Relaxed structures from a DFT study of interstitial H in amorphous InGaZnO4 of low density (5.24 g/cm³)

They can include metastable forms and reference structures, such as a clean host or a free molecule. Learned potentials proposed many of the starting structures, and made any amorphous part.

A periodic cell (Ga24HIn24O96Zn24, charge +1), relaxed in r2SCAN:
169
Lattice="13.4899 0 0 0 13.4899 0 0 0 13.4899" pbc="T T T"
In 4.952 2.852 0.037
Ga 0.181 4.144 0.03
O 11.667 8.275 0.043
In 7.794 1.361 0.235
O 10.167 11.157 0.327
O 5.682 0.841 0.462
O 9.338 2.684 0.561
Zn 8.281 11.982 0.58
O 7.186 10.433 0.652
O 3.047 2.169 0.793
Ga 7.698 7.402 0.868
O 7.875 5.566 0.988
O 8.926 0.068 1.39
O 0.562 9.12 1.358
In 3.902 0.239 1.527
O 2.619 6.597 1.494
O 10.695 4.778 1.601
Zn 0.76 6.129 1.63
Ga 12.401 8.413 1.737
Zn 10.839 0.392 1.8
O 0.697 4.093 1.783
O 3.303 10.409 1.799
O 5.701 3.403 2.016
Zn 2.357 8.679 1.965
Ga 9.903 3.201 2.233
Ga 10.438 10.958 2.208
Ga 7.38 9.987 2.398
O 7.83 8.148 2.523
H 4.908 3.384 2.604
O 12.777 6.839 2.626
O 11.222 2.054 2.726
In 1.855 2.676 2.704
O 5.51 6.386 2.724
O 11.157 9.336 2.706
In 7.026 4.866 2.815
O 11.439 12.323 2.85
O 2.535 0.732 3.009
Ga 11.378 5.704 3.013
O 8.87 10.678 3.114
O 5.759 9.836 3.234
O 8.505 3.439 3.326
In 3.531 5.838 3.262
Ga 4.196 10.899 3.323
O 4.635 12.701 3.282
O 3.44 3.76 3.538
O 3.492 8.016 3.538
Ga 5.424 8.035 3.525
Zn 9.574 8.547 3.609
O 0.47 2.171 4.186
Ga 12.18 2.661 4.197
O 10.342 6.784 4.162
O 11.924 4.492 4.308
Ga 3.645 0.372 4.431
Zn 11.992 11.837 4.564
O 7.328 5.378 4.815
O 3.346 10.512 4.878
Zn 8.617 3.745 5.182
O 4.475 1.77 5.266
O 3.769 5.582 5.363
O 5.629 8.007 5.372
Zn 3.283 8.674 5.373
O 11.769 1.463 5.548
Ga 3.902 3.559 5.485
Zn 8.804 6.528 5.543
O 8.715 8.792 5.486
O 0.135 12.241 5.537
In 0.359 0.795 5.765
Zn 2.108 11.56 5.919
In 11.676 5.993 5.959
O 11.409 10.652 5.958
O 2.793 13.359 5.989
O 9.863 4.963 6.196
In 5.693 5.953 6.197
Ga 7.069 8.647 6.38
O 5.489 3.917 6.53
Ga 10.225 9.377 6.529
O 2.39 3.632 6.569
O 8.748 2.604 6.717
Zn 2.006 5.647 6.652
O 2.502 7.664 6.706
O 0.017 5.809 6.779
Zn 10.399 1.432 6.855
Zn 4.31 0.811 7.033
O 7.457 6.903 7.047
O 10.955 7.757 6.986
Zn 13.079 10.971 7.084
O 1.443 10.434 7.299
O 6.186 0.754 7.602
O 0.578 1.463 7.646
In 6.814 2.78 7.621
O 6.44 9.617 7.761
Ga 9.792 4.139 7.862
Ga 1.746 8.77 7.938
Ga 1.982 2.611 8.033
O 9.569 10.117 8.096
O 10.198 0.065 8.16
Zn 10.558 11.765 8.305
O 10.988 2.77 8.441
O 5.178 6.643 8.522
O 3.489 1.681 8.56
O 8.069 4.357 8.633
Zn 13.342 6.375 8.582
O 10.816 5.527 8.676
O 2.118 5.709 8.701
O 0.197 8.285 8.761
O 12.312 11.176 8.824
Zn 10.486 7.452 8.857
Zn 5.074 8.881 8.938
Zn 12.9 2.243 8.996
Ga 6.886 0.095 9.148
In 7.202 6.299 9.088
Ga 3.53 6.644 9.315
O 3.155 8.565 9.331
In 7.939 9.73 9.328
O 7.627 11.96 9.527
O 1.096 3.145 9.553
O 5.887 3.116 9.576
O 8.701 7.65 9.615
In 10.227 1.233 9.914
O 8.112 1.332 9.854
Ga 4.597 1.898 9.993
In 12.712 9.658 10.086
O 5.397 0.23 10.299
Zn 11.212 4.599 10.282
O 13.024 5.606 10.38
O 6.332 8.763 10.381
O 12.209 1.303 10.564
In 7.76 3.31 10.592
In 1.492 4.872 10.584
O 11.141 8.316 10.649
O 9.88 3.233 11.058
O 7.575 5.495 11.065
O 3.011 6.388 11.135
Ga 8.495 12.166 11.12
Zn 2.234 8.354 11.167
O 10.154 12.888 11.218
Zn 9.077 6.85 11.373
O 8.61 10.321 11.403
O 0.38 8.558 11.517
O 3.921 2.123 11.695
O 10.615 5.791 11.895
In 12.417 7.008 11.944
O 12.112 10.718 12.011
O 5.228 10.904 12.165
In 5.397 12.975 12.214
Ga 12.606 1.419 12.314
In 6.684 9.37 12.325
O 1.603 3.834 12.388
In 10.288 9.399 12.436
O 1.604 10.963 12.356
O 0.946 0.986 12.457
Ga 2.316 2.183 12.543
Zn 1.527 12.748 12.496
O 7.538 13.03 12.451
O 6.916 3.052 12.608
Ga 11.224 12.224 12.574
In 6.628 5.277 12.84
O 8.627 8.065 12.892
O 3.167 8.596 12.859
O 12.279 3.115 12.958
In 10.375 4.092 13.012
O 4.662 4.869 13.099
Zn 0.21 9.804 13.054
In 3.832 6.718 13.205
In 3.486 10.604 13.235
O 3.456 12.819 13.215
O 0.03 5.936 13.313
O 6.043 7.472 13.348
O 11.874 0.17 13.474

A periodic cell (Ga24HIn24O96Zn24, charge +1), relaxed in HSE06:
169
Lattice="13.4899 0 0 0 13.4899 0 0 0 13.4899" pbc="T T T"
In 4.95 2.867 0.028
Ga 0.178 4.128 0.019
O 11.661 8.277 0.04
In 7.79 1.364 0.223
O 10.173 11.158 0.336
O 5.682 0.861 0.453
O 9.311 2.705 0.541
Zn 8.288 11.989 0.594
O 7.204 10.429 0.66
O 3.052 2.176 0.783
Ga 7.697 7.413 0.855
O 7.848 5.579 0.983
O 8.926 0.091 1.38
O 0.545 9.129 1.363
In 3.914 0.264 1.525
O 2.62 6.59 1.493
O 10.679 4.77 1.604
Zn 0.759 6.108 1.614
Ga 12.393 8.411 1.733
Zn 10.846 0.378 1.81
O 0.712 4.07 1.763
O 3.305 10.4 1.795
O 5.673 3.426 2.014
Zn 2.343 8.683 1.963
Ga 9.874 3.196 2.215
Ga 10.432 10.953 2.216
Ga 7.382 9.983 2.404
O 7.863 8.159 2.502
H 4.884 3.4 2.599
O 12.773 6.832 2.605
O 11.19 2.057 2.722
In 1.852 2.676 2.722
O 5.511 6.398 2.739
O 11.146 9.328 2.702
In 7.017 4.867 2.796
O 11.447 12.303 2.857
O 2.583 0.765 3.024
Ga 11.383 5.696 3.003
O 8.855 10.713 3.106
O 5.752 9.829 3.217
O 8.48 3.433 3.308
In 3.541 5.834 3.251
Ga 4.195 10.905 3.311
O 4.645 12.702 3.255
O 3.421 3.773 3.54
O 3.475 7.999 3.536
Ga 5.395 8.044 3.537
Zn 9.577 8.522 3.605
O 0.437 2.141 4.163
Ga 12.158 2.669 4.175
O 10.363 6.77 4.167
O 11.937 4.495 4.298
Ga 3.699 0.38 4.436
Zn 12.02 11.793 4.562
O 7.346 5.38 4.783
O 3.315 10.5 4.839
Zn 8.605 3.738 5.166
O 4.493 1.792 5.277
O 3.798 5.585 5.345
Zn 3.202 8.675 5.345
O 5.658 8.001 5.364
O 11.726 1.495 5.541
Ga 3.912 3.57 5.489
Zn 8.819 6.516 5.548
O 8.728 8.78 5.491
O 0.145 12.261 5.547
In 0.261 0.808 5.759
Zn 2.14 11.57 5.94
In 11.672 5.986 5.95
O 11.435 10.621 5.963
O 2.933 13.299 5.997
In 5.724 5.947 6.131
O 9.873 4.944 6.192
Ga 7.082 8.636 6.382
O 5.504 3.938 6.534
Ga 10.232 9.368 6.536
O 2.403 3.647 6.571
O 8.717 2.604 6.705
Zn 1.996 5.65 6.668
O 2.465 7.666 6.697
O 13.485 5.809 6.782
Zn 10.351 1.427 6.856
Zn 4.342 0.776 7.047
O 7.443 6.879 7.038
O 10.944 7.741 6.986
Zn 13.1 10.957 7.097
O 1.463 10.427 7.298
O 6.211 0.76 7.626
O 0.594 1.455 7.617
In 6.802 2.785 7.621
O 6.46 9.602 7.759
Ga 9.788 4.13 7.86
Ga 1.994 2.603 8.016
Ga 1.755 8.77 7.955
O 9.566 10.114 8.094
O 10.21 0.061 8.171
Zn 10.57 11.757 8.31
O 10.976 2.76 8.433
O 3.5 1.688 8.556
O 8.069 4.339 8.636
Zn 13.343 6.397 8.58
O 5.194 6.675 8.611
O 10.782 5.521 8.685
O 2.129 5.722 8.717
O 0.196 8.304 8.766
O 12.319 11.158 8.833
Zn 10.453 7.442 8.855
Zn 12.907 2.22 8.981
Zn 5.095 8.863 8.953
In 7.21 6.268 9.072
Ga 6.896 0.106 9.175
O 3.15 8.56 9.34
In 7.939 9.749 9.331
Ga 3.534 6.646 9.356
O 1.087 3.16 9.51
O 7.639 11.972 9.542
O 5.904 3.093 9.578
O 8.667 7.647 9.61
In 10.233 1.235 9.913
O 8.127 1.323 9.895
Ga 4.599 1.896 9.996
In 12.694 9.645 10.096
O 5.398 0.231 10.319
Zn 11.199 4.615 10.289
O 13.021 5.619 10.379
O 6.338 8.865 10.404
O 12.206 1.312 10.562
In 7.765 3.303 10.598
In 1.473 4.867 10.566
O 11.13 8.31 10.656
O 9.879 3.237 11.06
O 7.571 5.485 11.06
Ga 8.502 12.175 11.134
O 2.985 6.38 11.157
Zn 2.223 8.357 11.183
O 10.155 12.902 11.238
Zn 9.07 6.85 11.371
O 8.632 10.335 11.411
O 0.363 8.556 11.52
O 3.917 2.149 11.688
O 10.612 5.786 11.907
In 12.408 7.006 11.951
O 12.099 10.715 12.011
O 5.229 10.921 12.22
In 5.399 12.976 12.227
Ga 12.616 1.406 12.309
In 6.692 9.395 12.342
O 0.957 0.986 12.435
O 1.579 3.822 12.357
In 10.287 9.4 12.442
O 1.616 10.962 12.367
Ga 2.318 2.188 12.541
Zn 1.557 12.752 12.497
O 7.534 13.03 12.461
O 6.907 3.059 12.605
Ga 11.221 12.22 12.581
In 6.63 5.285 12.829
O 8.634 8.069 12.886
O 3.178 8.594 12.863
O 12.277 3.094 12.964
In 10.39 4.081 13.007
O 4.675 4.886 13.102
Zn 0.207 9.811 13.052
In 3.829 6.72 13.205
In 3.483 10.601 13.245
O 3.466 12.826 13.235
O 0.001 5.914 13.312
O 6.051 7.482 13.335
O 11.896 0.156 13.47

A periodic cell (Ga24HIn24O96Zn24, charge -1), relaxed in r2SCAN:
169
Lattice="13.4899 0 0 0 13.4899 0 0 0 13.4899" pbc="T T T"
Ga 0.114 4.148 0.045
O 11.687 8.329 0.028
In 4.955 2.869 0.072
O 10.13 11.226 0.308
O 5.635 0.779 0.456
O 9.437 2.659 0.55
Zn 8.229 12.125 0.548
O 7.243 10.473 0.662
In 7.613 1.686 0.817
O 3.04 2.189 0.798
Ga 7.705 7.416 0.801
O 7.887 5.587 0.929
O 0.584 9.159 1.351
O 8.831 0.148 1.516
In 3.872 0.238 1.528
O 2.64 6.592 1.488
O 10.781 4.831 1.555
Zn 0.795 6.154 1.565
H 5.229 8.184 1.643
O 6.263 3.057 1.733
Ga 12.428 8.445 1.729
Zn 10.784 0.41 1.782
O 0.648 4.101 1.787
O 3.304 10.49 1.889
Zn 2.362 8.73 2.031
Ga 10.105 3.217 2.181
Ga 10.41 10.974 2.179
O 7.873 8.167 2.449
Ga 7.366 10.012 2.413
O 11.415 2.049 2.647
O 12.838 6.869 2.599
In 1.832 2.679 2.685
In 7.098 4.673 2.703
O 11.176 9.365 2.673
O 11.406 12.343 2.828
O 2.454 0.706 2.974
Ga 11.446 5.732 2.997
O 8.893 10.645 3.137
O 5.513 6.061 3.207
Ga 5.333 8.054 3.215
O 8.676 3.267 3.259
In 3.426 5.811 3.302
O 4.614 12.778 3.325
O 5.847 9.987 3.408
Ga 4.266 10.954 3.4
O 3.308 3.766 3.611
O 3.393 7.985 3.57
Zn 9.574 8.549 3.561
Ga 12.249 2.652 4.197
O 10.455 6.827 4.157
O 0.537 2.198 4.263
O 11.962 4.486 4.278
Ga 3.55 0.402 4.424
Zn 11.966 11.836 4.535
O 7.646 5.3 4.63
O 3.397 10.513 4.939
Zn 8.798 3.698 5.092
O 5.599 8.016 5.159
O 4.373 1.766 5.305
O 3.692 5.601 5.417
Zn 3.49 8.633 5.418
O 11.793 1.436 5.514
Ga 3.846 3.578 5.488
Zn 8.901 6.543 5.543
O 8.701 8.731 5.463
O 0.102 12.216 5.518
In 5.821 5.875 5.574
In 0.402 0.761 5.788
In 11.741 6.013 5.943
O 11.404 10.614 5.909
Zn 2.092 11.519 5.9
O 2.668 13.374 5.971
O 9.953 4.951 6.176
O 5.576 3.93 6.304
Ga 6.984 8.588 6.265
Ga 10.196 9.367 6.489
O 8.782 2.582 6.652
O 2.431 3.671 6.693
Zn 2.09 5.72 6.71
Zn 10.423 1.428 6.821
O 0.072 5.852 6.779
O 2.58 7.744 6.785
O 7.324 6.806 6.88
Zn 4.242 0.826 7.045
O 10.92 7.745 6.965
Zn 13.046 10.964 7.069
O 1.424 10.502 7.359
In 6.812 2.785 7.507
O 6.14 0.762 7.562
O 0.553 1.484 7.664
O 6.41 9.55 7.673
Ga 9.804 4.128 7.832
Ga 1.768 8.837 7.98
O 9.556 10.127 8.049
O 10.234 0.072 8.13
Ga 1.962 2.612 8.089
Zn 10.524 11.768 8.313
O 11 2.768 8.405
O 8.061 4.312 8.549
O 3.43 1.617 8.613
Zn 13.409 6.413 8.591
O 10.766 5.533 8.676
O 0.171 8.333 8.721
O 2.079 5.779 8.784
O 5.161 6.77 8.8
Zn 10.445 7.452 8.838
O 12.282 11.183 8.81
In 7.158 6.219 8.933
Zn 5.073 8.841 8.941
Zn 12.881 2.272 9.005
Ga 6.863 0.117 9.11
In 7.904 9.756 9.248
Ga 3.488 6.703 9.443
O 3.102 8.625 9.422
O 7.643 11.991 9.449
O 5.855 3.123 9.471
O 8.607 7.641 9.497
O 1.07 3.173 9.594
O 8.111 1.363 9.729
In 10.214 1.239 9.887
Ga 4.594 1.915 9.994
In 12.682 9.664 10.068
O 5.404 0.256 10.301
Zn 11.195 4.622 10.269
O 12.993 5.633 10.37
O 6.305 9.026 10.377
In 7.725 3.284 10.544
O 12.195 1.305 10.555
O 11.101 8.325 10.618
In 1.457 4.901 10.651
O 9.87 3.25 10.994
O 7.563 5.483 10.964
Ga 8.476 12.166 11.078
O 10.155 12.875 11.131
O 2.967 6.408 11.248
Zn 2.22 8.425 11.249
Zn 8.995 6.883 11.283
O 8.646 10.327 11.338
O 0.343 8.569 11.506
O 3.91 2.208 11.687
O 10.554 5.83 11.864
In 12.368 7.025 11.932
O 12.088 10.743 11.992
In 5.439 12.995 12.229
Ga 12.579 1.443 12.306
In 6.71 9.457 12.328
O 5.199 10.938 12.262
O 1.555 3.829 12.424
In 10.273 9.434 12.424
O 1.583 10.974 12.378
O 7.541 12.981 12.405
O 0.922 1.008 12.46
O 6.9 3.076 12.514
Ga 11.187 12.255 12.531
Zn 1.507 12.766 12.497
Ga 2.31 2.195 12.552
In 6.642 5.237 12.765
O 8.656 8.088 12.84
O 12.225 3.146 12.912
In 10.298 4.118 12.947
O 3.156 8.646 12.924
Zn 0.173 9.821 13.045
O 6.119 7.427 13.154
O 3.406 12.86 13.198
O 4.699 4.915 13.3
O 13.487 5.941 13.282
In 3.911 6.793 13.257
In 3.461 10.652 13.316
O 11.83 0.192 13.449

A periodic cell (Ga24HIn24O96Zn24, charge -1), relaxed in HSE06:
169
Lattice="13.4899 0 0 0 13.4899 0 0 0 13.4899" pbc="T T T"
In 4.961 2.884 0.044
Ga 0.114 4.137 0.024
O 11.688 8.331 0.023
O 10.133 11.225 0.315
O 5.641 0.795 0.435
Zn 8.23 12.131 0.547
O 9.405 2.688 0.551
O 7.257 10.464 0.668
In 7.6 1.704 0.845
O 3.056 2.208 0.779
Ga 7.692 7.432 0.798
O 7.85 5.605 0.936
O 0.573 9.161 1.36
O 8.818 0.168 1.51
In 3.894 0.27 1.516
Zn 0.795 6.133 1.55
O 2.643 6.576 1.495
O 10.767 4.828 1.566
H 5.268 8.168 1.646
O 6.246 3.07 1.723
Ga 12.424 8.436 1.726
Zn 10.782 0.398 1.797
O 0.66 4.08 1.758
O 3.308 10.479 1.89
Zn 2.354 8.734 2.041
Ga 10.082 3.222 2.181
Ga 10.406 10.963 2.182
O 7.89 8.175 2.442
Ga 7.37 10.01 2.419
O 12.837 6.859 2.583
O 11.376 2.049 2.662
In 1.832 2.686 2.688
In 7.089 4.676 2.695
O 11.166 9.352 2.664
O 11.406 12.325 2.833
O 2.491 0.739 2.958
Ga 11.455 5.721 2.998
O 8.889 10.658 3.137
O 5.512 6.052 3.214
Ga 5.334 8.054 3.223
O 8.652 3.269 3.253
In 3.438 5.814 3.304
O 4.613 12.784 3.302
O 5.844 9.989 3.398
Ga 4.271 10.96 3.392
O 3.277 3.784 3.624
O 3.4 7.977 3.565
Zn 9.576 8.532 3.559
O 0.518 2.163 4.233
Ga 12.238 2.646 4.193
O 10.474 6.815 4.166
O 11.972 4.48 4.279
Ga 3.571 0.415 4.412
Zn 11.979 11.81 4.537
O 7.642 5.303 4.618
O 3.398 10.516 4.923
Zn 8.774 3.695 5.091
O 5.614 8.011 5.155
O 4.38 1.775 5.303
O 3.704 5.606 5.413
Zn 3.49 8.637 5.409
O 11.788 1.449 5.524
Ga 3.848 3.584 5.491
Zn 8.901 6.53 5.546
O 8.708 8.714 5.471
O 0.106 12.226 5.521
In 5.825 5.871 5.56
In 0.379 0.761 5.777
In 11.732 6.008 5.941
O 11.419 10.591 5.914
Zn 2.11 11.528 5.905
O 2.697 13.373 5.951
O 9.956 4.94 6.178
O 5.58 3.937 6.304
Ga 6.991 8.574 6.27
Ga 10.202 9.357 6.495
O 8.758 2.583 6.652
O 2.436 3.675 6.69
Zn 2.088 5.728 6.708
Zn 10.403 1.426 6.826
O 0.058 5.87 6.771
O 2.578 7.761 6.785
O 7.307 6.791 6.882
Zn 4.248 0.811 7.039
O 10.918 7.736 6.971
Zn 13.065 10.957 7.078
O 1.447 10.513 7.366
In 6.797 2.787 7.508
O 6.146 0.767 7.576
O 0.568 1.473 7.643
O 6.421 9.536 7.674
Ga 9.789 4.12 7.833
Ga 1.785 8.851 7.989
O 9.549 10.128 8.041
O 10.24 0.072 8.141
Ga 1.965 2.608 8.075
Zn 10.534 11.765 8.313
O 10.986 2.765 8.406
O 3.433 1.619 8.605
O 8.046 4.304 8.551
Zn 13.429 6.442 8.583
O 10.722 5.527 8.686
O 0.187 8.358 8.728
O 2.092 5.791 8.784
Zn 10.419 7.444 8.838
O 12.285 11.164 8.816
In 7.165 6.209 8.934
O 5.179 6.779 8.878
Zn 12.883 2.242 8.989
Zn 5.088 8.846 8.967
Ga 6.868 0.122 9.124
In 7.907 9.769 9.244
O 3.106 8.626 9.431
O 7.658 12 9.447
O 5.864 3.096 9.472
Ga 3.489 6.71 9.464
O 8.585 7.645 9.503
O 1.058 3.191 9.555
O 8.115 1.357 9.76
In 10.212 1.242 9.889
Ga 4.593 1.901 9.989
In 12.67 9.654 10.076
O 5.401 0.245 10.31
Zn 11.183 4.637 10.272
O 12.995 5.65 10.361
O 6.313 9.11 10.388
In 7.723 3.28 10.55
O 12.187 1.312 10.556
In 1.444 4.9 10.626
O 11.1 8.318 10.624
O 9.862 3.25 10.998
O 7.564 5.479 10.966
Ga 8.485 12.161 11.076
O 10.152 12.887 11.148
O 2.943 6.405 11.253
Zn 8.995 6.879 11.291
Zn 2.211 8.422 11.262
O 8.669 10.328 11.336
O 0.331 8.572 11.508
O 3.905 2.218 11.672
O 10.56 5.819 11.878
In 12.365 7.024 11.934
O 12.075 10.739 11.992
In 5.442 12.982 12.232
Ga 12.589 1.429 12.302
In 6.716 9.475 12.337
O 5.195 10.939 12.306
O 0.934 1.009 12.444
O 1.534 3.821 12.385
In 10.274 9.431 12.428
O 1.593 10.973 12.397
O 7.529 12.945 12.396
Ga 2.314 2.204 12.546
O 6.893 3.099 12.511
Ga 11.181 12.25 12.536
Zn 1.541 12.77 12.501
In 6.645 5.252 12.759
O 8.661 8.089 12.844
O 12.225 3.125 12.919
In 10.313 4.099 12.942
O 3.161 8.639 12.931
Zn 0.171 9.825 13.046
O 6.118 7.445 13.144
O 3.423 12.858 13.217
O 4.705 4.929 13.272
O 13.469 5.926 13.276
In 3.903 6.791 13.258
In 3.457 10.644 13.33
O 11.844 0.18 13.445

A periodic cell (Ga24HIn24O96Zn24, charge +1), relaxed in r2SCAN:
169
Lattice="13.4899 0 0 0 13.4899 0 0 0 13.4899" pbc="T T T"
In 4.892 2.819 0.03
Ga 0.118 4.168 0.042
O 11.634 8.287 0.069
O 10.099 11.24 0.329
O 5.609 0.773 0.484
O 9.357 2.694 0.649
Zn 8.221 12.183 0.556
O 7.192 10.541 0.652
O 2.978 2.114 0.76
Ga 7.628 7.395 0.897
In 7.532 1.731 0.958
O 7.917 5.577 0.98
O 0.583 9.151 1.337
In 3.83 0.165 1.502
O 2.6 6.611 1.495
O 8.765 0.178 1.597
O 10.753 4.846 1.596
Zn 0.749 6.143 1.65
Ga 12.423 8.463 1.739
Zn 10.733 0.445 1.823
O 0.646 4.099 1.799
O 3.309 10.443 1.772
O 6.072 3.105 1.855
Zn 2.402 8.688 1.91
Ga 10.421 10.994 2.187
Ga 10.053 3.26 2.263
Ga 7.353 10.074 2.379
In 1.782 2.611 2.606
O 7.637 8.179 2.557
O 11.355 2.082 2.713
O 5.601 6.301 2.686
O 12.803 6.906 2.665
O 11.183 9.393 2.699
H 4.351 3.347 2.787
In 7.059 4.724 2.764
O 11.372 12.376 2.868
O 2.484 0.704 3.003
Ga 11.39 5.786 3.014
O 8.894 10.594 3.139
O 3.53 3.715 3.185
In 3.626 5.862 3.181
O 8.612 3.366 3.335
O 5.771 9.888 3.276
Ga 4.186 10.88 3.328
O 4.593 12.701 3.293
Ga 5.625 8.011 3.444
O 3.643 8.007 3.467
Zn 9.574 8.645 3.647
O 10.318 6.843 4.149
Ga 12.242 2.719 4.218
O 0.543 2.252 4.254
O 11.922 4.546 4.301
Ga 3.61 0.376 4.424
Zn 11.981 11.835 4.552
O 7.37 5.296 4.768
O 3.305 10.455 4.857
Zn 8.659 3.71 5.189
O 3.878 5.397 5.228
O 4.419 1.807 5.252
O 5.69 7.938 5.317
Zn 3.329 8.597 5.306
Zn 8.807 6.507 5.508
O 8.722 8.788 5.519
O 0.131 12.247 5.531
O 11.801 1.518 5.552
Ga 3.987 3.537 5.723
In 0.351 0.797 5.78
O 11.423 10.615 5.926
Zn 2.099 11.518 5.908
In 11.668 6.022 5.959
O 2.824 13.316 5.998
In 5.77 5.896 6.12
O 9.876 4.969 6.211
Ga 7.072 8.604 6.389
O 2.398 3.659 6.645
O 2.502 7.573 6.631
Ga 10.228 9.381 6.557
O 8.791 2.594 6.728
O 5.564 3.903 6.679
Zn 1.929 5.621 6.736
O 13.46 5.764 6.84
Zn 10.435 1.441 6.865
Zn 4.308 0.749 7.042
O 7.477 6.85 7.035
O 10.967 7.763 7.018
Zn 13.07 10.915 7.06
O 1.42 10.332 7.237
O 6.165 0.722 7.593
O 0.579 1.463 7.664
In 6.913 2.714 7.729
O 6.429 9.574 7.756
Ga 9.828 4.152 7.882
Ga 1.728 8.668 7.891
Ga 1.974 2.598 8.092
O 9.589 10.108 8.134
O 10.268 0.064 8.154
Zn 10.572 11.762 8.385
O 11.006 2.785 8.468
O 5.196 6.646 8.546
O 3.503 1.682 8.551
Zn 13.136 6.339 8.627
O 8.127 4.338 8.691
O 10.883 5.549 8.693
O 2.166 5.646 8.74
O 0.188 8.217 8.761
O 12.338 11.14 8.816
Zn 10.45 7.466 8.887
Zn 12.893 2.223 9.031
Zn 5.07 8.839 8.954
Ga 6.856 0.057 9.149
In 7.197 6.237 9.092
Ga 3.56 6.6 9.348
O 3.131 8.512 9.302
In 7.922 9.708 9.326
O 7.633 11.941 9.497
O 1.092 3.108 9.616
O 5.883 3.132 9.618
O 8.666 7.621 9.629
O 8.086 1.391 9.676
In 10.195 1.225 9.911
Ga 4.596 1.904 10.003
In 12.714 9.627 10.083
O 5.39 0.238 10.314
Zn 11.172 4.582 10.319
O 12.992 5.577 10.442
O 6.314 8.795 10.405
O 12.17 1.297 10.584
In 1.469 4.876 10.602
In 7.735 3.271 10.677
O 11.124 8.318 10.665
O 9.855 3.215 11.078
O 7.525 5.494 11.104
Ga 8.479 12.123 11.115
O 10.16 12.825 11.124
O 3.024 6.374 11.164
Zn 2.211 8.338 11.151
Zn 8.997 6.864 11.424
O 8.614 10.281 11.382
O 0.357 8.537 11.521
O 3.863 2.178 11.673
O 10.555 5.799 11.905
In 12.369 7.009 11.975
O 12.086 10.723 12.035
O 5.21 10.897 12.16
In 5.452 12.966 12.238
Ga 12.54 1.44 12.338
O 1.581 10.963 12.271
O 1.552 3.846 12.415
In 6.689 9.403 12.351
Zn 1.501 12.752 12.428
O 7.543 12.995 12.399
O 0.88 0.981 12.458
Ga 2.249 2.182 12.507
In 10.266 9.419 12.462
O 6.878 3.069 12.641
Ga 11.188 12.245 12.553
In 6.594 5.225 12.893
O 3.104 8.601 12.873
O 12.219 3.143 12.963
In 10.291 4.105 13.025
O 8.588 8.097 12.951
Zn 0.209 9.821 13.035
In 3.83 6.738 13.2
In 3.453 10.616 13.19
O 3.414 12.816 13.155
O 4.631 4.876 13.304
O 13.485 5.962 13.35
O 6 7.485 13.357
O 11.764 0.206 13.48
